Relaxed point defects in Ca2TeSe (R-3m)

Each is one defect in a periodic cell, named by the atoms that it adds and removes. Nearby atoms may have rearranged, and its site needn't be the most stable one. Unless it was free, the lattice is the bulk crystal's, which may come from another functional.

One interstitial Te atom (Ca24Se12Te13, charge -2), loosely relaxed in r2SCAN+rVV10:
49
Lattice="-8.655 2.4985 -7.0942 -2.1637 -8.7447 -7.0942 -10.8187 1.2492 7.0942" pbc="T T T"
Se -10.712 -3.711 -10.681
Ca -10.75 -6.206 -9.026
Ca -6.41 -6.221 -8.995
Ca -12.883 -2.481 -8.981
Ca -8.59 -2.444 -8.995
Te -17.197 -4.868 -7.15
Te -10.745 -1.157 -7.167
Te -12.941 -4.983 -7.125
Te -8.627 -4.982 -7.145
Te -15.031 -1.184 -6.656
Ca -6.436 -3.717 -5.39
Ca -8.596 -7.549 -5.285
Ca -4.234 -7.492 -5.256
Ca -10.833 -3.674 -5.284
Ca -8.603 0.08 -5.257
Ca -19.357 -3.681 -5.195
Ca -15.059 -3.693 -5.149
Ca -12.849 0.074 -5.144
Se -6.446 -6.673 -3.772
Se -8.997 -2.248 -3.771
Te -3.847 -2.225 -3.755
Se -10.774 -6.223 -3.627
Se -15.014 -6.125 -3.556
Se -10.688 1.321 -3.57
Se -6.406 1.321 -3.586
Se -17.28 -2.484 -3.494
Se -12.922 -2.47 -3.508
Se -15.09 1.284 -3.507
Se -6.422 -3.717 -2.741
Ca -8.619 -4.976 -2.017
Ca -12.861 -4.928 -1.928
Ca -15.078 -1.212 -1.927
Ca -10.784 -1.18 -1.944
Ca -6.427 -1.185 -1.893
Ca -1.912 -1.105 -1.868
Ca -12.901 2.492 -1.944
Ca -17.189 2.564 -1.928
Te -10.651 -3.72 -0.054
Te -12.896 0.049 -0.083
Te -4.211 0.012 -0.074
Te -12.805 -7.394 -0.01
Te -15.026 -3.725 -0.05
Te -8.62 0.026 -0.034
Te -17.229 0.092 -0.049
Ca -12.738 -2.501 1.766
Ca -15.026 1.458 1.768
Ca -8.564 -2.453 1.946
Ca -10.77 1.275 1.86
Se -10.649 -1.199 3.539
